Relaxed surfaces of Hf9Ta7N24 (P-1)

Miller indices refer to the conventional cell with roughly a = 8.6 Å, b = 8.6 Å, c = 8.6 Å, alpha = 109.5°, beta = 109.5°, gamma = 109.5°. A slab's termination, or an adsorbate's site, needn't be the most stable one. Unless it was free, the lattice is the bulk crystal's, which may come from another functional.

A (11-3) slab (36 Hf, 96 N and 28 Ta atoms), relaxed in r2SCAN:
160
Lattice="14.0303 0 0 7.0294 12.1488 0 0 0 25.739" pbc="T T F"
N 15.679 4.967 7.53
N 14.123 2.141 7.588
N 12.488 5.073 7.558
N 14.211 7.998 7.784
N 3.273 1.821 7.902
N 10.334 2.155 7.913
N 7.212 2.032 7.969
N 17.381 8.068 8.033
N 15.67 11.173 7.999
N 12.138 11.258 7.982
N 8.819 4.727 8.075
N 9.053 11.465 8.218
Ta 14.095 4.062 8.261
Ta 8.827 0.974 8.399
Hf 5.24 1.215 8.383
Hf 12.288 1.446 8.443
Hf 13.782 9.979 8.382
Hf 3.135 3.847 8.512
Ta 12.734 6.833 8.505
Hf 15.825 6.816 8.572
Ta 1.553 1.205 8.665
Ta 7.12 4.038 8.708
Hf 10.77 4.241 8.665
N 9.018 8.817 8.678
Hf 17.432 10.065 8.653
Ta 10.542 10.229 8.723
N 6.545 6.063 8.796
Hf 8.797 6.776 8.838
Hf 7.394 10.261 8.893
Ta 4.959 7.278 8.975
N 5.535 9.29 8.961
N 12.095 8.781 9.205
N 18.056 12.071 9.193
N 5.133 3.323 9.278
N 10.814 6.339 9.296
N 13.648 0.116 9.412
N 3.597 5.724 9.452
N 12.462 3.098 9.611
N 15.601 3.191 9.595
N 14.013 5.921 9.598
N 5.443 0.835 10.394
N 8.583 0.978 10.367
N 14.178 10.313 10.429
N 7.392 3.983 10.613
N 17.254 9.869 10.687
N 10.42 10.437 10.66
N 1.88 0.708 10.821
N 10.239 4.068 10.819
N 8.575 7.005 10.872
N 5.135 7.354 10.94
N 16.05 7.444 10.941
N 7.439 10.103 10.918
Ta 5.485 2.891 11.188
Hf 12.326 9.38 11.207
Hf 19.366 9.474 11.217
Hf 17.337 12.011 11.229
Hf 6.714 5.932 11.287
Ta 9.092 8.907 11.339
Ta 14.09 0.116 11.38
Hf 10.605 6.052 11.402
Ta 17.429 6.069 11.41
Ta 7.058 0.013 11.452
Hf 3.773 0.203 11.625
Hf 1.744 2.764 11.627
Ta 12.007 3.231 11.577
Hf 8.858 2.763 11.659
Hf 14.34 6.242 11.67
Ta 15.528 9.259 11.69
N 13.724 2.04 11.86
N 15.947 4.859 11.932
N 12.488 5.188 11.913
N 5.111 4.748 12.022
N 3.812 2.299 12.119
N 10.848 8.123 12.065
N 19.202 11.415 12.098
N 10.666 1.739 12.178
N 13.753 8.235 12.235
N 6.931 1.882 12.419
N 12.536 11.217 12.514
N 15.648 11.319 12.467
N 8.583 9.061 13.225
N 7.158 6.247 13.32
N 5.471 8.958 13.272
N 7.366 12.042 13.504
N 10.278 5.83 13.62
N 17.454 6.39 13.561
N 15.947 8.862 13.641
N 3.241 0.006 13.674
N 8.979 3.38 13.717
N 15.632 2.941 13.826
N 12.173 3.269 13.807
N 14.396 6.088 13.879
Ta 19.622 11.018 14.049
Hf 13.78 1.887 14.069
Hf 5.231 5.365 14.08
Hf 12.345 5.365 14.112
Hf 10.317 7.925 14.114
Ta 16.114 4.898 14.162
Hf 3.485 2.077 14.337
Ta 10.691 2.06 14.329
Ta 7.032 8.116 14.287
Ta 14.03 8.013 14.359
Ta 12.028 11.371 14.4
Hf 7.376 2.197 14.452
Hf 17.813 8.266 14.51
Hf 15.784 10.803 14.522
Hf 8.793 10.898 14.532
Ta 8.604 5.238 14.551
N 12.071 0.684 14.798
N 8.954 0.775 14.799
N 13.68 10.174 14.821
N 5.515 1.124 14.867
N 3.851 4.061 14.92
N 12.21 7.42 14.918
N 6.698 4.146 15.126
N 10.699 9.84 15.079
N 17.896 10.409 15.052
N 8.647 7.294 15.345
N 6.941 9.965 15.31
N 5.507 7.151 15.372
N 14.107 2.208 16.141
N 12.519 4.938 16.144
N 15.658 5.03 16.128
N 10.493 2.404 16.287
N 14.472 8.012 16.327
N 3.276 1.79 16.443
N 8.957 4.806 16.461
N 17.094 8.206 16.546
N 9.024 11.496 16.534
Ta 9.131 0.851 16.764
Hf 13.725 10.017 16.846
N 15.584 10.987 16.778
Hf 5.293 1.353 16.901
N 7.545 2.066 16.942
Ta 6.97 4.091 17.031
Ta 10.577 10.049 17.016
Hf 3.32 3.888 17.074
Ta 12.537 6.924 17.074
Hf 17.718 10.212 17.086
N 12.101 11.461 17.061
Ta 1.356 1.296 17.234
Hf 12.295 1.313 17.167
Hf 10.955 4.281 17.227
Hf 15.832 6.683 17.296
Ta 5.263 7.154 17.34
Hf 8.85 6.914 17.356
Hf 7.337 10.298 17.357
Ta 14.026 4.066 17.478
N 12.066 8.812 17.521
N 10.739 0.061 17.706
N 5.27 3.402 17.664
N 5.45 9.105 17.74
N 3.756 5.974 17.826
N 6.877 6.097 17.77
N 10.817 6.307 17.837
N 8.981 9.019 17.757
N 13.909 0.131 17.955
N 15.632 3.055 18.181
N 12.441 3.162 18.209
N 13.997 5.988 18.151

A (-311) slab (36 Hf, 96 N and 28 Ta atoms), relaxed in r2SCAN:
160
Lattice="14.0056 0 0 -6.9822 12.1696 0 0 0 25.7671" pbc="T T F"
N -0.009 10.257 7.514
N 5.315 0.818 7.589
N 8.715 0.856 7.655
N -3.318 10.046 7.802
N 3.539 10.381 7.802
N 5.442 6.989 7.901
N 3.74 4.028 8.047
N 6.814 4.153 7.993
N 6.823 10.226 7.976
N 8.817 6.996 8.081
N -1.947 7.216 8.122
N 12.048 0.683 8.289
Ta 0.015 12.049 8.285
Ta 7.06 6.034 8.377
Hf 5.088 9.032 8.373
Hf -5.242 9.457 8.4
Hf 8.332 2.768 8.454
Hf 1.71 9.479 8.47
Ta -3.04 11.899 8.543
N 0.403 1.944 8.59
Hf 3.578 5.983 8.637
Hf -1.538 9.212 8.604
Ta 3.256 12.093 8.594
Hf 5.174 2.728 8.684
Ta -3.475 6.147 8.727
Ta 6.918 12.119 8.73
Hf 12.41 2.685 8.885
Hf 2.033 3.174 8.879
N 1.456 5.367 8.883
N -1.742 4.768 8.956
Ta -0.31 6.217 9.037
N -5.076 11.463 9.205
N 9.545 4.317 9.309
N 3.198 8.09 9.277
N 0.318 8.184 9.439
N 3.442 1.565 9.472
N 10.156 2.946 9.507
N 1.517 11.137 9.571
N -1.588 11.232 9.606
N 7.01 1.82 9.66
N 6.979 6.215 10.353
N 8.642 8.909 10.412
N 5.484 9.059 10.396
N -3.446 6.475 10.638
N 10.768 0.016 10.694
N 3.738 5.819 10.665
N 6.693 12.137 10.679
N -1.461 2.727 10.915
N 1.76 3.226 10.944
N 4.998 3.277 10.905
N -1.915 8.72 10.934
N -0.306 6.067 10.982
Ta 3.735 7.958 11.164
Hf -5.463 10.992 11.206
Hf -2.017 4.81 11.258
Hf 8.766 5.307 11.296
Hf 1.748 5.383 11.295
Ta 0.365 1.855 11.412
Ta 3.623 1.956 11.43
Hf 10.464 1.963 11.441
Ta 7 8.052 11.435
Ta -0.003 8.208 11.415
Ta 6.731 2.141 11.614
Hf 5.175 10.841 11.604
Hf 2.005 11.296 11.593
Hf 5.511 5.152 11.67
Ta -3.748 8.291 11.653
Hf -1.717 10.793 11.679
N 5.168 0.78 11.912
N 8.519 1.201 11.92
N 0.285 10.093 11.93
N 1.919 7.399 12.024
N 1.941 0.71 12.093
N 7.323 4.042 12.165
N 10.233 4.089 12.204
N 3.429 9.729 12.177
N -3.738 10.299 12.192
N 5.362 7.238 12.416
N 8.507 7.11 12.459
N 7.042 9.893 12.494
N -0.035 2.217 13.274
N -1.499 5 13.308
N 1.646 4.871 13.351
N 10.746 1.811 13.575
N 3.579 2.381 13.59
N -3.226 8.02 13.563
N -0.315 8.068 13.602
N 5.089 4.71 13.744
N 5.066 11.399 13.674
N 6.723 2.016 13.837
N -1.511 10.909 13.847
N 1.839 11.33 13.855
Hf 8.724 1.317 14.089
Ta 10.756 3.819 14.114
Hf 1.496 6.958 14.097
Hf 5.003 0.814 14.174
Hf 1.832 1.269 14.163
Ta 0.276 9.968 14.153
Ta 0.007 4.058 14.332
Hf -3.456 10.147 14.327
Ta 3.384 10.154 14.337
Ta 7.011 3.902 14.352
Ta 6.643 10.254 14.355
Hf 5.259 6.727 14.472
Hf -1.758 6.803 14.471
Hf 9.025 7.3 14.509
Hf 12.471 1.118 14.561
Ta 3.272 4.151 14.603
N 8.923 3.39 14.833
N 7.313 6.043 14.785
N 5.248 8.883 14.823
N 2.009 8.833 14.863
N 8.469 9.383 14.852
N 10.454 5.635 15.129
N 3.269 6.291 15.102
N -6.667 12.143 15.089
N -3.76 12.093 15.073
N 1.524 3.05 15.371
N -1.634 3.201 15.355
N 0.028 5.895 15.414
N -0.003 10.29 16.107
N 8.596 0.878 16.161
N 5.491 0.973 16.197
N 6.69 3.925 16.329
N -3.149 9.164 16.26
N 3.566 10.544 16.295
N 3.809 4.019 16.49
N -2.538 7.793 16.458
N 12.084 0.647 16.562
Ta 7.317 5.893 16.731
N 8.749 7.342 16.811
N 5.552 6.743 16.884
Hf 4.974 8.935 16.888
Hf -5.403 9.425 16.882
Ta 10.483 5.963 17.04
Ta -6.892 12.161 17.037
Hf 3.43 6.127 17.13
Hf 1.834 9.382 17.084
Ta 3.752 0.017 17.173
Ta 10.048 0.21 17.224
Hf 8.546 2.898 17.163
N 6.605 10.166 17.178
Hf 5.298 2.631 17.298
Hf -1.325 9.342 17.313
Hf 12.249 2.653 17.367
Hf 1.919 3.078 17.394
Ta -0.052 6.076 17.39
Ta 6.992 0.061 17.482
N -5.04 11.426 17.478
N 8.954 4.894 17.645
N -1.81 5.114 17.686
N 3.268 8.082 17.721
N 0.184 1.884 17.792
N 0.193 7.956 17.774
N 1.565 5.121 17.866
N 3.468 1.728 17.965
N 10.326 2.064 17.965
N -1.708 11.254 18.112
N 1.693 11.292 18.178
N 7.017 1.853 18.253

A (111) slab (36 Hf, 96 N and 28 Ta atoms), relaxed in r2SCAN:
160
Lattice="14.0216 0 0 -7.0084 12.1783 0 0 0 25.7559" pbc="T T F"
N 7.036 10.138 7.507
N 1.779 0.876 7.572
N 12.177 0.9 7.637
N -3.66 10.053 7.751
N 3.479 10.344 7.756
N 0.161 4.113 7.954
N 1.66 6.891 7.961
N 0.2 10.195 7.992
N 3.227 4.131 8.117
N -1.801 6.928 8.095
N 8.963 7.185 8.132
N 8.941 0.655 8.298
Hf 7.016 12.062 8.27
Ta -0.032 5.98 8.387
Hf 1.961 9.004 8.364
Hf 5.321 9.447 8.43
Hf -1.77 9.46 8.398
Hf -1.369 2.753 8.455
Ta -3.922 11.906 8.503
N 6.603 1.953 8.631
Hf 8.563 9.219 8.556
Ta 3.762 12.069 8.556
Hf 1.803 2.706 8.672
Ta 3.444 5.969 8.724
Ta 10.484 6.109 8.729
Ta 0.096 12.093 8.723
N 5.499 5.434 8.848
Hf 8.598 2.645 8.91
Hf 4.973 3.174 8.906
N 8.731 4.731 8.959
Ta 7.32 6.216 9.03
N 3.836 8.024 9.245
N -1.908 11.476 9.182
N 11.447 4.272 9.349
N 6.702 8.162 9.445
N 3.585 1.601 9.462
N 10.878 2.918 9.622
N 5.418 11.109 9.557
N -5.339 11.211 9.593
N -0.016 1.833 9.656
N 0.033 6.12 10.345
N -1.725 8.941 10.409
N 1.614 9.122 10.382
N 3.27 5.779 10.625
N -3.575 6.457 10.639
N 10.218 0.118 10.744
N 0.312 12.132 10.675
N 8.494 2.682 10.945
N 5.264 3.241 10.943
N 1.993 3.256 10.92
N 7.308 6.049 10.978
N 8.932 8.713 10.966
Ta 3.281 8.004 11.172
Hf -1.543 10.995 11.203
Hf 9.039 4.786 11.264
Hf -1.758 5.303 11.303
Hf 5.27 5.392 11.334
Ta 6.652 1.842 11.408
Ta 3.385 1.913 11.423
Hf 0.012 8.068 11.397
Ta 7.027 8.215 11.399
Ta 10.588 1.939 11.459
Ta 0.299 2.161 11.603
Hf 1.827 10.869 11.609
Hf 5.023 11.315 11.57
Hf 1.486 5.128 11.672
Ta -3.246 8.256 11.656
Hf -5.271 10.78 11.654
N 1.832 0.761 11.91
N 12.445 1.264 11.886
N 6.746 10.125 11.934
N 5.093 7.412 12.008
N 5.03 0.713 12.061
N -0.314 4.034 12.177
N 10.798 4.029 12.162
N 3.61 9.768 12.151
N -3.248 10.304 12.271
N 1.758 7.208 12.39
N -1.577 7.073 12.459
N -0.034 9.98 12.484
N 7.04 2.133 13.272
N 8.584 5.041 13.297
N 5.248 4.906 13.366
N 10.254 1.809 13.485
N 3.397 2.346 13.605
N -3.792 8.084 13.594
N 7.32 8.08 13.579
N 1.913 4.702 13.748
N 1.976 11.4 13.695
N 0.26 1.989 13.822
N 5.174 11.353 13.846
N -5.439 10.849 13.87
Hf 5.18 1.245 14.147
Hf 12.277 1.333 14.102
Ta 10.252 3.857 14.1
Hf 5.52 6.985 14.084
Hf 1.983 0.799 14.186
Ta 6.708 9.952 14.153
Ta -3.582 10.174 14.297
Ta 3.621 10.2 14.333
Ta 0.355 10.272 14.348
Ta -0.021 3.898 14.357
Hf 6.994 4.045 14.359
Hf 1.737 6.722 14.422
Hf 8.764 6.811 14.453
Hf -2.033 7.327 14.492
Hf 8.549 1.118 14.553
Ta 3.725 4.109 14.584
N -1.926 3.401 14.79
N -0.302 6.065 14.778
N 1.742 8.872 14.812
N 5.014 8.858 14.836
N -1.487 9.431 14.811
N -3.211 11.995 15.012
N 10.581 5.657 15.117
N 3.736 6.334 15.131
N -0.314 12.16 15.081
N 8.731 3.172 15.347
N 5.392 2.992 15.374
N 6.973 5.994 15.411
N -3.872 9.195 16.134
N 7.022 10.281 16.1
N 12.346 0.902 16.163
N 1.588 1.004 16.199
N 0.304 3.952 16.311
N 3.421 10.513 16.294
N -4.44 7.842 16.407
N 3.17 4.09 16.511
N 8.914 0.638 16.574
Ta -0.313 5.898 16.726
N -1.725 7.382 16.797
Hf 2.034 8.939 16.85
Hf -1.592 9.469 16.846
N 1.507 6.679 16.908
Ta 6.91 0.02 17.033
Ta 10.544 6.004 17.027
Ta 3.563 6.145 17.032
Hf 5.203 9.407 17.084
N 0.403 10.16 17.125
Ta 3.244 0.045 17.2
Hf -1.557 2.894 17.2
Ta 10.928 0.207 17.253
Hf 1.685 2.666 17.325
Hf 8.376 9.361 17.301
Hf 8.776 2.654 17.358
Hf 5.045 3.109 17.392
Ta 7.039 6.133 17.369
Hf -0.01 0.051 17.486
N -1.935 11.459 17.458
N -1.957 4.929 17.624
N 3.78 7.983 17.639
N 8.807 5.185 17.661
N 6.806 1.918 17.764
N 5.347 5.222 17.795
N 6.845 8 17.802
N 3.527 1.769 18
N 10.666 2.06 18.005
N -5.171 11.214 18.119
N -0.03 1.976 18.248
N 5.228 11.238 18.184
